Relaxed structures from a DFT study of atomic F adsorbed on Si0.5Ge0.5(100), with OH on each dimer's Si and H on its Ge, on alternate sides of the row

They can include metastable forms and reference structures, such as a clean host or a free molecule. Learned potentials proposed many of the starting structures, and made any amorphous part.

A slab (FGe28H24O4Si28, net moment 1 μB), relaxed in r2SCAN+rVV10 with the first 32 atoms held:
85
Lattice="11.0667 0 0 0 11.0667 0 0 0 28" pbc="T T F"
H 3.598 0.842 5.015
H 9.121 0.841 5.006
H 4.704 1.916 5.021
H 10.257 1.954 5.036
H 0.807 3.582 5.037
H 6.372 3.599 5.017
H 1.93 4.685 5.029
H 7.483 4.721 5.046
H 9.133 6.326 5.044
H 3.584 6.371 5
H 4.724 7.489 5.036
H 10.237 7.505 5.044
H 0.831 9.102 5.049
H 6.342 9.119 5.042
H 1.928 10.234 5.017
H 7.467 10.225 5.018
Ge 2.767 0 5.959
Ge 8.3 0 5.959
Si 0 2.767 5.959
Ge 5.533 2.767 5.959
Ge 2.767 5.533 5.959
Si 8.3 5.533 5.959
Si 0 8.3 5.959
Si 5.533 8.3 5.959
Si 1.383 1.383 7.343
Ge 6.917 1.383 7.343
Si 4.15 4.15 7.343
Ge 9.683 4.15 7.343
Si 1.383 6.917 7.343
Si 6.917 6.917 7.343
Ge 4.15 9.683 7.343
Ge 9.683 9.683 7.343
Si 2.73 2.791 8.674
Si 0.043 5.529 8.703
Ge 5.536 5.531 8.72
Ge 2.756 8.274 8.744
Si 8.276 8.297 8.686
Si 5.532 11.056 8.715
Ge 11.064 0.044 8.762
Ge 8.332 2.74 8.786
Ge 4.096 1.367 10.029
Ge 9.687 6.925 10.029
Si 1.36 4.123 10.093
Si 6.936 4.162 10.062
Si 1.396 9.698 10.059
Ge 6.914 9.675 10.121
Si 9.714 1.397 10.226
Ge 4.165 6.915 10.22
Ge 5.53 2.779 11.376
Si 8.285 5.545 11.363
Ge 0.019 8.364 11.435
Si 2.728 11.025 11.415
Si 0.04 2.786 11.548
Ge 2.723 5.458 11.578
Si 5.575 8.312 11.594
Ge 8.314 11.057 11.605
Si 1.432 1.331 12.831
Ge 9.637 4.231 12.85
Si 6.982 6.845 12.835
Si 4.136 9.753 12.822
Ge 6.832 1.437 12.931
Ge 1.293 6.925 12.936
Si 9.727 9.635 12.928
Ge 4.21 4.082 12.954
Si 5.012 0.439 14.123
Ge 3.262 2.175 14.15
Ge 7.765 3.337 14.144
Si 6.045 5.088 14.111
Ge 8.78 7.784 14.127
Si 11.03 0.072 14.193
Si 10.501 6.042 14.164
Ge 2.859 8.284 14.183
F 10 1.145 14.809
H 3.795 7.394 15.024
H 1.327 9.831 15.419
O 0.657 10.524 15.54
H 2.843 2.519 15.589
H 8.137 3.022 15.601
H 8.35 8.131 15.562
O 5.378 10.928 15.631
O 5.593 5.488 15.655
O 10.77 5.678 15.755
H 0.222 4.893 15.953
H 5.87 0.443 16.217
H 6.2 6.038 16.16

A slab (FGe28H24O4Si28, net moment 1 μB), relaxed in r2SCAN+rVV10 with the first 32 atoms held:
85
Lattice="11.0667 0 0 0 11.0667 0 0 0 28" pbc="T T F"
H 3.598 0.842 5.015
H 9.121 0.841 5.006
H 4.704 1.916 5.021
H 10.257 1.954 5.036
H 0.807 3.582 5.037
H 6.372 3.599 5.017
H 1.93 4.685 5.029
H 7.483 4.721 5.046
H 9.133 6.326 5.044
H 3.584 6.371 5
H 4.724 7.489 5.036
H 10.237 7.505 5.044
H 0.831 9.102 5.049
H 6.342 9.119 5.042
H 1.928 10.234 5.017
H 7.467 10.225 5.018
Ge 2.767 0 5.959
Ge 8.3 0 5.959
Si 0 2.767 5.959
Ge 5.533 2.767 5.959
Ge 2.767 5.533 5.959
Si 8.3 5.533 5.959
Si 0 8.3 5.959
Si 5.533 8.3 5.959
Si 1.383 1.383 7.343
Ge 6.917 1.383 7.343
Si 4.15 4.15 7.343
Ge 9.683 4.15 7.343
Si 1.383 6.917 7.343
Si 6.917 6.917 7.343
Ge 4.15 9.683 7.343
Ge 9.683 9.683 7.343
Si 2.723 2.809 8.676
Si 0.047 5.517 8.701
Ge 5.545 5.513 8.72
Ge 2.746 8.295 8.743
Si 8.258 8.305 8.689
Si 5.55 11.047 8.715
Ge 0.014 0.036 8.762
Ge 8.316 2.744 8.784
Ge 4.117 1.386 9.986
Ge 9.662 6.902 9.99
Si 1.364 4.131 10.13
Si 6.915 4.137 10.1
Si 1.416 9.719 10.1
Si 9.706 1.388 10.188
Ge 4.175 6.924 10.176
Ge 6.909 9.671 10.168
Si 2.806 0.023 11.413
Ge 5.511 2.728 11.429
Si 8.281 5.534 11.363
Ge 11.054 8.326 11.376
Si 11.064 2.762 11.534
Ge 8.357 0.002 11.617
Ge 2.733 5.528 11.572
Si 5.536 8.286 11.608
Si 1.395 1.304 12.803
Si 6.993 6.846 12.833
Si 4.103 9.731 12.843
Ge 4.221 4.133 12.938
Ge 9.633 4.221 12.851
Ge 1.297 6.979 12.926
Si 9.764 9.608 12.916
Ge 6.872 1.418 12.965
Si 6.057 5.107 14.13
Si 10.536 6.024 14.123
Ge 8.812 7.764 14.112
Ge 2.258 8.88 14.12
Si 0.48 10.596 14.085
Ge 2.67 2.761 14.194
Ge 7.777 3.337 14.177
Si 5.535 10.97 14.24
F 6.548 9.891 14.866
H 1.711 3.659 15.006
H 4.22 1.276 15.432
O 4.838 0.54 15.575
H 8.191 3.007 15.619
O 5.561 5.559 15.644
H 8.422 8.081 15.563
H 2.643 8.535 15.57
O 0 11.022 15.613
O 10.854 5.498 15.663
H 0.607 0.489 16.133
H 6.117 6.185 16.116
H 0.247 6.108 16.247

A slab (FGe28H24O4Si28, net moment 1 μB), relaxed in r2SCAN+rVV10 with the first 32 atoms held:
85
Lattice="11.0667 0 0 0 11.0667 0 0 0 28" pbc="T T F"
H 3.598 0.842 5.015
H 9.121 0.841 5.006
H 4.704 1.916 5.021
H 10.257 1.954 5.036
H 0.807 3.582 5.037
H 6.372 3.599 5.017
H 1.93 4.685 5.029
H 7.483 4.721 5.046
H 9.133 6.326 5.044
H 3.584 6.371 5
H 4.724 7.489 5.036
H 10.237 7.505 5.044
H 0.831 9.102 5.049
H 6.342 9.119 5.042
H 1.928 10.234 5.017
H 7.467 10.225 5.018
Ge 2.767 0 5.959
Ge 8.3 0 5.959
Si 0 2.767 5.959
Ge 5.533 2.767 5.959
Ge 2.767 5.533 5.959
Si 8.3 5.533 5.959
Si 0 8.3 5.959
Si 5.533 8.3 5.959
Si 1.383 1.383 7.343
Ge 6.917 1.383 7.343
Si 4.15 4.15 7.343
Ge 9.683 4.15 7.343
Si 1.383 6.917 7.343
Si 6.917 6.917 7.343
Ge 4.15 9.683 7.343
Ge 9.683 9.683 7.343
Si 2.729 2.789 8.675
Si 0.043 5.529 8.703
Ge 5.536 5.531 8.72
Ge 2.756 8.274 8.744
Si 8.278 8.295 8.687
Si 5.532 11.055 8.715
Ge 11.063 0.047 8.761
Ge 8.332 2.741 8.786
Ge 4.098 1.366 10.03
Ge 9.689 6.923 10.031
Si 1.36 4.124 10.093
Si 6.937 4.163 10.064
Si 1.397 9.701 10.055
Ge 6.911 9.671 10.12
Si 9.713 1.401 10.226
Ge 4.163 6.913 10.221
Ge 5.527 2.783 11.376
Si 8.284 5.547 11.369
Ge 0.022 8.368 11.431
Si 2.727 11.023 11.417
Si 0.035 2.792 11.552
Ge 2.719 5.459 11.579
Si 5.573 8.31 11.595
Ge 8.308 11.061 11.599
Si 1.432 1.337 12.826
Si 6.978 6.844 12.839
Si 4.136 9.748 12.823
Ge 6.833 1.442 12.93
Ge 9.631 4.232 12.861
Ge 1.299 6.934 12.932
Si 9.712 9.626 12.913
Ge 4.217 4.095 12.955
Si 11.018 0.061 14.147
Si 5.012 0.44 14.114
Ge 3.268 2.179 14.14
Si 6.068 5.079 14.13
Ge 8.781 7.78 14.125
Ge 7.771 3.326 14.164
Si 10.515 6.035 14.156
Ge 2.869 8.277 14.206
F 10 1.131 14.797
H 3.893 7.297 14.86
O 0.676 10.331 15.389
H 2.849 2.501 15.588
H 8.144 3.004 15.616
H 8.361 8.145 15.557
O 5.366 10.946 15.636
O 5.788 5.446 15.72
O 10.855 5.509 15.687
H 1.419 10.756 15.828
H 5.179 6.177 15.877
H 5.926 0.436 16.182
H 0.042 6.175 16.33

A slab (FGe28H24O4Si28, net moment 1 μB), relaxed in r2SCAN+rVV10 with the first 32 atoms held:
85
Lattice="11.0667 0 0 0 11.0667 0 0 0 28" pbc="T T F"
H 3.598 0.842 5.015
H 9.121 0.841 5.006
H 4.704 1.916 5.021
H 10.257 1.954 5.036
H 0.807 3.582 5.037
H 6.372 3.599 5.017
H 1.93 4.685 5.029
H 7.483 4.721 5.046
H 9.133 6.326 5.044
H 3.584 6.371 5
H 4.724 7.489 5.036
H 10.237 7.505 5.044
H 0.831 9.102 5.049
H 6.342 9.119 5.042
H 1.928 10.234 5.017
H 7.467 10.225 5.018
Ge 2.767 0 5.959
Ge 8.3 0 5.959
Si 0 2.767 5.959
Ge 5.533 2.767 5.959
Ge 2.767 5.533 5.959
Si 8.3 5.533 5.959
Si 0 8.3 5.959
Si 5.533 8.3 5.959
Si 1.383 1.383 7.343
Ge 6.917 1.383 7.343
Si 4.15 4.15 7.343
Ge 9.683 4.15 7.343
Si 1.383 6.917 7.343
Si 6.917 6.917 7.343
Ge 4.15 9.683 7.343
Ge 9.683 9.683 7.343
Si 2.741 2.802 8.673
Si 0.035 5.521 8.704
Ge 5.534 5.532 8.722
Ge 2.754 8.277 8.742
Si 8.265 8.285 8.686
Si 5.541 11.065 8.714
Ge 11.065 0.044 8.759
Ge 8.335 2.737 8.79
Ge 4.14 1.411 10.027
Ge 9.644 6.881 10.03
Si 1.373 4.134 10.094
Si 6.934 4.162 10.064
Si 1.394 9.7 10.057
Ge 6.903 9.664 10.12
Si 9.719 1.396 10.23
Ge 4.162 6.915 10.219
Ge 5.567 2.817 11.437
Si 8.244 5.508 11.419
Ge 11.047 8.328 11.375
Si 2.764 11.066 11.357
Si 0.064 2.78 11.541
Ge 2.708 5.484 11.59
Si 5.545 8.33 11.6
Ge 8.331 11.027 11.596
Si 1.447 1.302 12.812
Si 6.974 6.894 12.846
Si 4.074 9.761 12.815
Ge 6.845 1.384 12.933
Ge 9.668 4.21 12.856
Ge 1.29 6.98 12.922
Si 9.763 9.616 12.916
Ge 4.178 4.098 12.969
Si 4.997 0.413 14.11
Ge 3.259 2.159 14.146
Si 10.542 6.027 14.145
Ge 8.81 7.782 14.132
Ge 2.241 8.894 14.095
Si 0.488 10.61 14.068
Si 5.515 5.639 14.206
Ge 8.375 2.714 14.27
H 9.38 1.733 14.927
O 4.439 6.62 14.966
F 6.357 4.882 15.348
H 4.756 7.43 15.378
H 2.826 2.477 15.592
H 8.385 8.15 15.563
H 2.603 8.605 15.563
O 5.353 10.882 15.619
O 0.071 10.991 15.629
O 10.911 5.485 15.665
H 0.6 0.601 16.062
H 5.87 0.382 16.199
H 0.399 6.053 16.206

A slab (Ge28H24O4Si28), relaxed in r2SCAN+rVV10 with the first 32 atoms held:
84
Lattice="11.0667 0 0 0 11.0667 0 0 0 28" pbc="T T F"
H 3.598 0.842 5.015
H 9.121 0.841 5.006
H 4.704 1.916 5.021
H 10.257 1.954 5.036
H 0.807 3.582 5.037
H 6.372 3.599 5.017
H 1.93 4.685 5.029
H 7.483 4.721 5.046
H 9.133 6.326 5.044
H 3.584 6.371 5
H 4.724 7.489 5.036
H 10.237 7.505 5.044
H 0.831 9.102 5.049
H 6.342 9.119 5.042
H 1.928 10.234 5.017
H 7.467 10.225 5.018
Ge 2.767 0 5.959
Ge 8.3 0 5.959
Si 0 2.767 5.959
Ge 5.533 2.767 5.959
Ge 2.767 5.533 5.959
Si 8.3 5.533 5.959
Si 0 8.3 5.959
Si 5.533 8.3 5.959
Si 1.383 1.383 7.343
Ge 6.917 1.383 7.343
Si 4.15 4.15 7.343
Ge 9.683 4.15 7.343
Si 1.383 6.917 7.343
Si 6.917 6.917 7.343
Ge 4.15 9.683 7.343
Ge 9.683 9.683 7.343
Si 2.723 2.808 8.674
Si 0.048 5.515 8.702
Ge 5.537 5.53 8.721
Ge 2.755 8.276 8.742
Si 8.256 8.305 8.688
Si 5.545 11.051 8.714
Ge 0.001 0.041 8.761
Ge 8.334 2.738 8.786
Ge 4.114 1.388 9.99
Ge 9.663 6.903 9.988
Si 1.365 4.13 10.131
Si 6.937 4.159 10.063
Si 1.399 9.698 10.061
Si 9.718 1.395 10.225
Ge 4.165 6.916 10.217
Ge 6.903 9.671 10.163
Ge 5.535 2.777 11.373
Si 8.286 5.539 11.362
Ge 11.055 8.32 11.372
Si 2.77 11.056 11.365
Si 0.035 2.765 11.573
Ge 2.728 5.492 11.609
Si 5.538 8.308 11.63
Ge 8.337 11.062 11.629
Si 1.453 1.296 12.822
Si 6.982 6.842 12.834
Si 4.082 9.762 12.84
Ge 6.83 1.432 12.936
Ge 9.644 4.233 12.859
Ge 1.294 6.977 12.936
Si 9.775 9.617 12.91
Ge 4.215 4.081 12.951
Si 5.001 0.435 14.118
Ge 3.261 2.173 14.143
Ge 7.769 3.333 14.15
Si 6.044 5.09 14.118
Ge 8.792 7.785 14.108
Ge 2.259 8.877 14.124
Si 0.502 10.609 14.08
Si 10.519 6.057 14.15
H 8.371 8.144 15.547
O 0.139 0.105 15.6
H 2.834 2.519 15.58
H 8.169 2.99 15.598
O 5.567 5.529 15.645
H 2.655 8.537 15.57
O 5.372 10.941 15.636
O 10.794 5.716 15.749
H 0.373 5.033 15.948
H 6.134 6.146 16.115
H 5.76 0.507 16.246
H 10.826 10.538 16.214
